Relaxed structures from a DFT study of an O vacancy holding one H in amorphous InGaZnO4 (cooled at 270 K/ps)

They can include metastable forms and reference structures, such as a clean host or a free molecule. Learned potentials proposed many of the starting structures, and made any amorphous part.

A periodic cell (Ga24HIn24O95Zn24, charge +1), relaxed in r2SCAN:
168
Lattice="13.0094 0 0 0 13.0094 0 0 0 13.0094" pbc="T T T"
O 6.811 10.213 0.046
Ga 3.832 0.678 0.057
O 7.386 2.494 0.05
O 8.795 7.841 0.213
Ga 8.239 11.385 0.321
O 3.392 2.42 0.513
O 11.794 3.627 0.487
Zn 4.295 9.008 0.555
O 12.783 10.017 0.734
O 6.817 5.244 0.754
O 11.704 12.558 0.959
In 4.672 5.839 1.22
Zn 10.53 7.379 1.166
O 8.499 13 1.177
O 5.562 7.748 1.312
In 7.395 8.794 1.517
O 4.271 12.807 1.596
In 10.917 10.675 1.699
Ga 10.729 4.098 1.825
O 0.845 6.953 1.937
O 1.374 12.33 1.86
In 7.149 3.494 2.016
O 8.732 10.402 2.038
O 9.952 5.761 2.05
Zn 0.408 8.896 2.141
O 3.741 9.447 2.249
O 9.373 2.96 2.39
O 4.934 4.051 2.409
O 1.05 2.049 2.474
In 3.039 2.888 2.468
O 11.249 8.617 2.512
In 2.923 11.286 2.536
In 12.76 0.307 2.71
Zn 7.9 0.304 2.957
O 6.676 1.817 3.056
Zn 12.601 6.184 3.118
Zn 2.274 6.263 3.137
O 11.965 4.37 3.32
In 5.145 0.488 3.395
Zn 8.699 6.089 3.406
O 4.227 6.656 3.415
Ga 4.875 8.441 3.382
O 6.64 8.893 3.475
O 1.31 9.952 3.514
O 2.009 4.371 3.598
O 11.434 11.583 3.566
Ga 0.309 3.153 3.716
Zn 7.57 10.551 3.81
O 6.613 12.147 3.824
O 7.383 4.826 3.859
O 11.807 1.755 3.984
Ga 9.999 2.161 3.956
Zn 5.46 5.085 4.001
O 3.614 1.837 4.246
O 9.268 0.536 4.287
O 9.028 7.772 4.317
Ga 10.809 8.3 4.308
O 3.763 12.05 4.253
O 11.74 6.699 4.721
O 0.647 12.862 4.703
O 1.736 7.266 4.816
Ga 2.214 9.027 4.844
Ga 10.155 12.068 4.849
Zn 2.427 0.397 4.932
O 4.086 9.105 5.023
In 12.921 10.967 5.138
Zn 10.861 5.038 5.206
O 8.951 10.72 5.192
O 9.801 3.345 5.33
O 0.936 2.649 5.431
O 11.898 9.236 5.397
In 2.952 3.354 5.609
O 4.518 4.697 5.597
Zn 3.216 6.299 5.64
Zn 8.065 4.156 5.674
Zn 12.498 1.025 5.821
Ga 8.246 7.331 5.966
In 4.269 11.16 6.06
O 6.463 6.943 6.206
O 1.592 10.162 6.172
O 11.356 12.36 6.238
O 9.174 5.781 6.283
Zn 12.803 7.649 6.293
O 6.204 10.396 6.595
O 2.015 4.994 6.666
O 3.077 12.808 6.659
Ga 8.052 10.438 6.77
O 11.702 4.56 6.914
O 6.843 3.482 6.97
In 5.252 8.541 7.133
O 8.371 8.661 7.249
Zn 10.473 2.903 7.274
In 0.491 3.678 7.278
In 5.694 5.203 7.326
O 4.077 6.842 7.307
O 12.293 1.959 7.537
O 11.342 7.609 7.571
O 9.413 1.375 7.721
O 3.709 9.981 7.718
O 2.623 2.372 7.763
O 1.179 7.826 7.761
Zn 10.28 12.692 7.856
Ga 1.72 9.587 7.977
In 10.567 5.82 8.131
O 8.805 11.433 8.094
Ga 2.549 0.541 8.19
In 7.746 2.277 8.415
In 2.372 6.279 8.41
O 12.939 10.311 8.418
O 9.431 4.064 8.685
Zn 11.779 8.806 8.902
O 4.285 4.683 8.951
O 1.319 4.494 9.149
O 6.938 5.796 9.081
In 7.814 7.887 9.116
O 1.005 0.234 9.247
O 6.753 0.574 9.206
Ga 2.962 3.466 9.212
O 5.759 8.327 9.243
Zn 12.21 1.448 9.383
O 3.689 12.857 9.428
Zn 3.884 10.844 9.492
Ga 12.945 11.705 9.564
O 11.302 12.698 9.617
O 9.401 6.745 9.669
O 2.223 9.861 9.808
In 7.777 11.769 9.813
Ga 8.383 4.838 9.99
O 11.875 5.757 9.995
Ga 5.285 0.141 10.198
In 5.195 6.29 10.224
O 7.377 3.208 10.26
O 3.178 6.857 10.286
O 5.686 11.287 10.29
O 8.092 9.63 10.384
O 12.28 2.946 10.574
Ga 0.107 4.575 10.589
O 2.757 2.704 10.83
O 11.136 8.583 10.75
Ga 2.584 8.477 10.975
Zn 1.685 1.085 11.059
Ga 10.705 6.606 11.128
In 6.122 9.358 11.221
O 12.72 11.149 11.311
Ga 6.274 2.702 11.615
O 6.572 7.194 11.563
Zn 9.508 9.205 11.629
O 5.212 1.157 11.733
O 5.29 4.333 11.717
O 9.091 5.354 11.691
O 8.287 12.56 11.672
O 4.107 9.194 11.771
In 10.973 12.469 11.829
O 12.965 0.851 12.004
Zn 12.587 9.182 11.966
O 10.229 1.418 12.061
O 1.122 4.948 12.067
O 1.22 8.166 12.099
O 2.559 12.74 12.16
Ga 11.842 2.328 12.289
In 3.034 4.167 12.402
H 5.826 4.717 12.472
Ga 7.827 6.309 12.638
O 11.621 6.852 12.726
O 9.97 10.754 12.687
Ga 8.568 1.138 12.764
Zn 0.553 6.55 12.969
In 0.69 11.997 12.999

A periodic cell (Ga24HIn24O95Zn24, charge +1), relaxed in HSE06:
168
Lattice="13.0094 0 0 0 13.0094 0 0 0 13.0094" pbc="T T T"
O 7.394 2.492 0.04
O 6.816 10.214 0.022
In 0.696 12.011 0.007
Ga 3.83 0.698 0.072
O 8.773 7.831 0.221
Ga 8.233 11.398 0.304
O 3.372 2.433 0.525
O 11.775 3.601 0.5
Zn 4.297 9.001 0.541
O 12.767 10.023 0.736
O 6.828 5.241 0.756
O 11.723 12.562 0.974
In 4.694 5.83 1.211
Zn 10.513 7.383 1.157
O 8.499 13.005 1.165
O 5.566 7.742 1.274
In 7.38 8.81 1.49
O 4.256 12.829 1.613
In 10.912 10.689 1.692
Ga 10.745 4.089 1.852
O 0.824 6.946 1.94
O 1.366 12.289 1.88
In 7.148 3.492 2.012
O 8.733 10.404 2.007
O 10.028 5.773 2.115
Zn 0.392 8.895 2.141
O 3.752 9.468 2.231
O 9.379 2.977 2.422
O 4.942 4.048 2.401
O 1.074 2.022 2.502
In 3.052 2.884 2.481
O 11.23 8.631 2.506
In 2.935 11.29 2.551
In 12.775 0.298 2.727
Zn 7.908 0.325 2.949
O 6.663 1.82 3.035
Zn 12.566 6.171 3.108
Zn 2.273 6.254 3.121
O 11.99 4.344 3.34
In 5.152 0.487 3.397
Zn 8.701 6.09 3.406
O 4.24 6.658 3.369
Ga 4.867 8.446 3.364
O 6.628 8.906 3.432
O 1.314 9.936 3.516
O 2.026 4.357 3.597
O 11.429 11.58 3.565
Ga 0.335 3.137 3.729
Zn 7.568 10.555 3.792
O 6.619 12.158 3.8
O 7.385 4.825 3.853
O 11.821 1.742 3.992
Ga 10.018 2.163 3.974
Zn 5.456 5.08 3.993
O 9.281 0.539 4.278
O 3.625 1.835 4.255
O 9.021 7.77 4.33
Ga 10.799 8.298 4.295
O 3.774 12.048 4.261
O 11.739 6.71 4.723
O 0.65 12.844 4.719
O 1.771 7.252 4.795
Ga 2.216 9.013 4.843
Ga 10.153 12.066 4.849
Zn 2.434 0.388 4.95
O 4.085 9.107 5.005
In 12.923 10.95 5.114
Zn 10.878 5.041 5.235
O 8.928 10.74 5.194
O 0.961 2.643 5.445
O 9.818 3.338 5.351
O 11.87 9.249 5.388
In 2.97 3.343 5.62
O 4.525 4.69 5.598
Zn 3.217 6.283 5.646
Zn 8.078 4.158 5.673
Zn 12.491 1.009 5.83
Ga 8.252 7.329 5.979
In 4.274 11.148 6.056
O 6.473 6.94 6.234
O 1.567 10.131 6.168
O 11.339 12.361 6.242
O 9.182 5.784 6.282
Zn 12.762 7.671 6.309
O 6.195 10.384 6.589
O 2.036 4.97 6.678
O 3.088 12.788 6.673
Ga 8.042 10.439 6.771
O 11.721 4.588 6.939
O 6.851 3.49 6.978
In 5.253 8.532 7.136
Zn 10.463 2.919 7.303
In 0.492 3.683 7.266
In 5.696 5.2 7.328
O 4.08 6.839 7.307
O 8.361 8.665 7.255
O 12.289 1.979 7.534
O 11.32 7.624 7.595
O 1.178 7.808 7.746
O 3.706 9.967 7.695
O 9.404 1.387 7.77
O 2.66 2.364 7.772
Zn 10.263 12.694 7.865
Ga 1.711 9.569 7.97
O 8.775 11.442 8.099
Ga 2.568 0.54 8.196
In 10.573 5.832 8.15
In 7.71 2.252 8.407
In 2.374 6.276 8.4
O 12.949 10.311 8.441
O 9.445 4.095 8.688
O 4.293 4.684 8.948
Zn 11.759 8.828 8.916
O 1.318 4.494 9.138
O 6.938 5.795 9.084
In 7.814 7.886 9.114
O 1.014 0.244 9.245
O 6.721 0.565 9.198
Ga 2.964 3.475 9.212
O 5.769 8.321 9.232
Zn 12.213 1.449 9.376
O 3.684 12.844 9.441
Zn 3.884 10.834 9.468
Ga 12.96 11.716 9.568
O 11.316 12.694 9.622
O 9.405 6.772 9.675
O 2.235 9.835 9.787
In 7.755 11.77 9.813
Ga 8.373 4.826 9.983
O 11.871 5.754 10.005
Ga 5.274 0.129 10.215
O 7.378 3.19 10.245
In 5.193 6.295 10.208
O 3.184 6.857 10.263
O 5.681 11.278 10.283
O 8.079 9.63 10.377
O 12.286 2.946 10.579
Ga 0.111 4.574 10.583
O 2.749 2.729 10.834
O 11.139 8.596 10.767
Ga 2.59 8.466 10.966
Zn 1.682 1.098 11.069
Ga 10.7 6.609 11.126
In 6.118 9.353 11.21
O 12.754 11.169 11.32
Ga 6.279 2.7 11.611
O 6.552 7.191 11.551
Zn 9.511 9.241 11.609
O 5.204 1.162 11.735
O 5.298 4.323 11.709
O 9.065 5.363 11.672
O 8.216 12.568 11.667
O 4.109 9.188 11.756
In 11.02 12.478 11.839
O 12.953 0.854 12.009
Zn 12.606 9.198 11.965
O 10.225 1.393 12.054
O 1.123 4.951 12.058
O 1.227 8.165 12.089
O 2.548 12.767 12.188
Ga 11.825 2.329 12.283
In 3.028 4.178 12.416
H 5.821 4.709 12.46
Ga 7.806 6.314 12.622
Ga 8.559 1.126 12.745
O 11.604 6.844 12.723
O 9.97 10.796 12.666
Zn 0.541 6.553 12.963

A periodic cell (Ga24HIn24O95Zn24, charge +1), relaxed in r2SCAN:
168
Lattice="13.0094 0 0 0 13.0094 0 0 0 13.0094" pbc="T T T"
Ga 3.784 0.633 0.066
O 7.356 2.584 0.067
Zn 0.515 6.54 0.123
O 6.761 10.181 0.058
O 8.82 7.907 0.182
Ga 8.183 11.398 0.319
O 3.214 2.354 0.506
O 11.8 3.472 0.501
Zn 4.2 8.932 0.645
In 5.371 5.735 0.706
O 12.795 10.024 0.711
O 11.697 12.557 0.955
O 7.393 5.382 1.147
Zn 10.579 7.385 1.132
O 8.403 0.033 1.154
H 12.56 5.578 1.274
O 5.463 7.652 1.435
In 7.363 8.759 1.497
O 4.285 12.799 1.587
In 10.901 10.676 1.684
Ga 10.829 4.111 1.838
O 1.392 12.36 1.831
O 10.024 5.769 2.027
O 1.175 7.191 2.005
O 8.691 10.42 2.001
In 7.378 3.461 2.091
O 4.784 4.306 2.127
Zn 0.484 8.978 2.147
O 3.805 9.496 2.329
In 2.982 2.976 2.437
O 9.456 2.954 2.41
O 1.035 2.066 2.496
O 11.244 8.663 2.459
In 2.917 11.31 2.569
In 12.771 0.289 2.719
Zn 12.589 6.13 2.833
Zn 7.884 0.337 2.963
O 6.634 1.868 3.058
Zn 8.606 6.082 3.235
Zn 2.293 6.335 3.273
In 5.128 0.509 3.386
O 11.913 4.276 3.429
Ga 4.878 8.443 3.474
O 6.649 8.902 3.458
O 2.015 4.415 3.635
O 1.347 10.025 3.563
O 11.442 11.588 3.557
Ga 0.289 3.123 3.766
O 4.183 6.741 3.787
Zn 7.566 10.583 3.755
O 6.605 12.182 3.838
O 7.329 4.825 3.897
Zn 5.381 5.134 3.853
O 11.825 1.686 4.041
Ga 10.047 2.16 3.99
O 3.616 1.89 4.167
Ga 10.853 8.246 4.241
O 9.263 0.546 4.273
O 9.049 7.721 4.252
O 3.774 12.091 4.264
O 11.829 6.668 4.523
O 0.669 12.847 4.73
Ga 10.156 12.075 4.826
Zn 2.439 0.439 4.932
Ga 2.233 9.087 4.899
O 1.695 7.349 5.022
Zn 10.901 5.052 5.137
O 4.107 9.188 5.103
O 8.927 10.75 5.159
In 12.912 10.958 5.176
O 9.778 3.335 5.348
O 0.976 2.639 5.441
O 11.914 9.204 5.353
In 2.977 3.4 5.572
O 4.602 4.657 5.565
Zn 8.053 4.171 5.674
Zn 3.325 6.352 5.655
Zn 12.516 0.986 5.855
Ga 8.286 7.348 5.919
Zn 12.926 7.568 6.145
In 4.301 11.194 6.079
O 1.617 10.225 6.221
O 11.324 12.351 6.248
O 9.194 5.787 6.261
O 6.512 7.026 6.327
O 3.161 12.863 6.644
O 2.057 5.017 6.683
O 6.214 10.407 6.679
Ga 8.065 10.458 6.747
O 11.687 4.522 6.876
O 6.879 3.52 7.031
Zn 10.459 2.882 7.243
In 0.497 3.691 7.25
In 5.225 8.573 7.215
O 8.485 8.695 7.199
In 5.716 5.222 7.322
O 4.11 6.834 7.378
O 11.451 7.497 7.422
O 12.297 1.963 7.531
O 2.607 2.37 7.664
O 9.397 1.412 7.84
O 3.723 10.033 7.779
O 1.158 7.871 7.889
Zn 10.239 12.715 7.853
Ga 1.742 9.619 8.014
In 10.546 5.8 8.064
O 8.766 11.458 8.099
Ga 2.546 0.555 8.155
In 2.348 6.303 8.421
O 12.953 10.325 8.358
In 7.748 2.379 8.54
O 9.381 4.064 8.729
Zn 11.876 8.742 8.716
O 4.356 4.609 8.98
In 7.818 7.948 9.021
Ga 2.976 3.45 9.091
O 1.338 4.483 9.15
O 6.936 5.882 9.115
O 0.98 0.167 9.156
O 6.726 0.661 9.253
Zn 12.186 1.442 9.365
O 5.762 8.312 9.38
Zn 3.828 10.935 9.541
Ga 12.884 11.669 9.539
O 3.663 12.935 9.459
O 9.396 6.783 9.592
O 11.276 12.694 9.604
In 7.711 11.816 9.79
O 11.906 5.783 9.934
O 2.236 9.869 9.871
Ga 8.37 4.924 9.999
Ga 5.257 0.254 10.251
In 5.189 6.209 10.284
O 3.189 6.816 10.299
O 5.626 11.368 10.337
O 7.18 3.411 10.36
O 8.03 9.629 10.384
O 11.132 8.672 10.549
O 2.695 2.481 10.6
O 12.264 2.954 10.559
Ga 0.092 4.584 10.568
Zn 1.659 0.862 10.944
Ga 10.758 6.739 10.991
Ga 2.572 8.433 10.987
In 6.059 9.433 11.225
O 12.7 11.107 11.287
Zn 9.56 9.286 11.521
O 9.252 5.38 11.628
O 8.113 12.562 11.683
O 5.138 1.278 11.785
Ga 6.1 2.933 11.767
In 10.985 12.459 11.819
O 12.918 0.789 11.924
O 6.416 6.81 11.926
O 4.112 9.049 11.853
Zn 12.565 9.095 11.948
O 10.146 1.379 11.998
O 4.88 4.431 12.015
O 1.161 4.956 12.047
O 1.209 8.077 12.094
Ga 11.784 2.266 12.234
In 2.834 3.816 12.151
O 2.553 12.652 12.155
O 11.624 7.149 12.581
Ga 8.463 1.148 12.705
Ga 8.083 6.265 12.682
O 9.922 10.798 12.657
In 0.664 11.934 12.997

A periodic cell (Ga24HIn24O95Zn24, charge +1), relaxed in HSE06:
168
Lattice="13.0094 0 0 0 13.0094 0 0 0 13.0094" pbc="T T T"
O 7.373 2.546 0.044
O 6.786 10.167 0.031
In 0.68 11.927 0.014
Ga 3.775 0.638 0.09
Zn 0.506 6.537 0.115
Ga 8.213 11.375 0.281
O 8.743 7.779 0.367
O 3.163 2.34 0.525
O 11.799 3.469 0.505
Zn 4.233 8.909 0.634
In 5.331 5.711 0.705
O 12.809 10.021 0.722
O 11.716 12.533 0.973
O 8.417 0.01 1.114
O 7.313 5.249 1.099
Zn 10.545 7.338 1.139
H 12.423 5.636 1.263
O 5.451 7.622 1.449
In 7.345 8.767 1.502
O 4.275 12.807 1.606
In 10.912 10.655 1.676
Ga 10.856 4.106 1.857
O 1.395 12.334 1.856
O 9.974 5.713 2.042
O 1.174 7.147 2.014
O 8.718 10.424 1.963
In 7.473 3.422 2.074
O 4.586 4.394 2.128
Zn 0.487 8.948 2.152
O 3.81 9.508 2.308
O 9.503 2.916 2.421
O 1.021 2.044 2.528
In 2.939 2.973 2.45
O 11.241 8.648 2.45
In 2.932 11.308 2.589
In 12.78 0.265 2.742
Zn 12.598 6.114 2.842
Zn 7.889 0.345 2.919
O 6.62 1.877 3.002
Zn 8.6 6.081 3.273
Zn 2.325 6.308 3.268
In 5.129 0.523 3.384
O 6.63 8.936 3.439
O 11.924 4.257 3.452
Ga 4.869 8.453 3.462
O 1.358 10.002 3.561
O 11.447 11.571 3.557
O 1.978 4.4 3.667
Zn 7.568 10.605 3.731
Ga 0.288 3.101 3.8
Zn 5.354 5.106 3.832
O 4.185 6.76 3.817
O 6.607 12.206 3.803
O 7.311 4.805 3.878
Ga 10.065 2.139 4.012
O 11.836 1.662 4.066
O 9.269 0.529 4.244
O 3.615 1.899 4.17
Ga 10.843 8.241 4.226
O 9.038 7.721 4.271
O 3.786 12.1 4.274
O 11.804 6.661 4.508
O 0.674 12.822 4.749
Ga 10.158 12.064 4.816
Zn 2.445 0.438 4.95
Ga 2.238 9.074 4.898
O 1.693 7.342 5.035
O 4.103 9.201 5.094
Zn 10.905 5.04 5.158
O 8.91 10.759 5.152
In 12.918 10.936 5.166
O 11.909 9.2 5.332
O 9.77 3.315 5.361
O 0.987 2.626 5.47
In 2.971 3.41 5.575
O 4.596 4.656 5.573
Zn 8.046 4.168 5.664
Zn 3.333 6.355 5.665
Zn 12.516 0.96 5.875
Ga 8.292 7.35 5.94
Zn 12.918 7.541 6.09
In 4.296 11.19 6.076
O 1.615 10.201 6.213
O 11.305 12.347 6.246
O 9.19 5.784 6.26
O 6.522 7.033 6.378
O 2.057 5.013 6.705
O 6.203 10.407 6.677
Ga 8.055 10.464 6.737
O 3.157 12.846 6.663
O 11.683 4.516 6.898
O 6.875 3.543 7.043
In 5.228 8.58 7.227
O 8.48 8.708 7.202
Zn 10.45 2.888 7.265
In 0.493 3.694 7.254
In 5.705 5.23 7.33
O 4.102 6.854 7.385
O 11.484 7.454 7.394
O 12.296 1.969 7.537
O 2.631 2.377 7.672
O 3.728 10.038 7.775
O 9.387 1.431 7.904
Zn 10.234 12.729 7.86
O 1.146 7.89 7.957
Ga 1.768 9.633 8.014
In 10.545 5.805 8.076
O 8.733 11.495 8.075
Ga 2.552 0.57 8.162
In 2.346 6.315 8.424
O 13.002 10.357 8.351
In 7.729 2.405 8.546
O 9.367 4.098 8.736
Zn 12.045 8.676 8.664
O 4.355 4.627 8.983
In 7.814 7.947 9.01
Ga 2.973 3.469 9.091
O 1.333 4.495 9.149
O 6.934 5.9 9.128
O 0.987 0.182 9.166
O 6.682 0.704 9.247
Zn 12.194 1.437 9.368
O 5.782 8.33 9.389
Zn 3.827 10.954 9.538
Ga 12.902 11.673 9.549
O 3.652 12.948 9.472
O 9.414 6.836 9.586
O 11.291 12.681 9.612
In 7.676 11.878 9.744
O 2.258 9.871 9.874
Ga 8.353 4.934 10.01
O 11.89 5.775 9.956
Ga 5.236 0.278 10.266
In 5.189 6.221 10.287
O 3.204 6.833 10.284
O 8.035 9.678 10.314
O 5.627 11.394 10.321
O 7.168 3.423 10.363
O 11.245 8.68 10.477
O 2.681 2.497 10.594
O 12.278 2.951 10.566
Ga 0.092 4.586 10.571
Zn 1.665 0.859 10.956
Ga 10.749 6.765 10.989
Ga 2.599 8.443 10.99
In 6.077 9.48 11.202
Zn 9.728 9.556 11.164
O 12.731 11.124 11.301
O 9.223 5.422 11.614
O 8.092 12.556 11.646
O 5.12 1.287 11.801
Ga 6.101 2.937 11.78
O 4.143 9.065 11.841
In 11.046 12.489 11.844
O 12.921 0.795 11.949
O 6.376 6.751 11.945
O 10.159 1.369 11.997
O 4.851 4.393 12.034
O 1.166 4.945 12.05
Zn 12.603 9.084 11.966
O 1.25 8.074 12.108
Ga 11.785 2.277 12.234
In 2.823 3.791 12.165
O 2.548 12.656 12.18
O 11.6 7.204 12.568
O 9.949 10.813 12.588
Ga 8.465 1.118 12.667
Ga 8.04 6.222 12.718
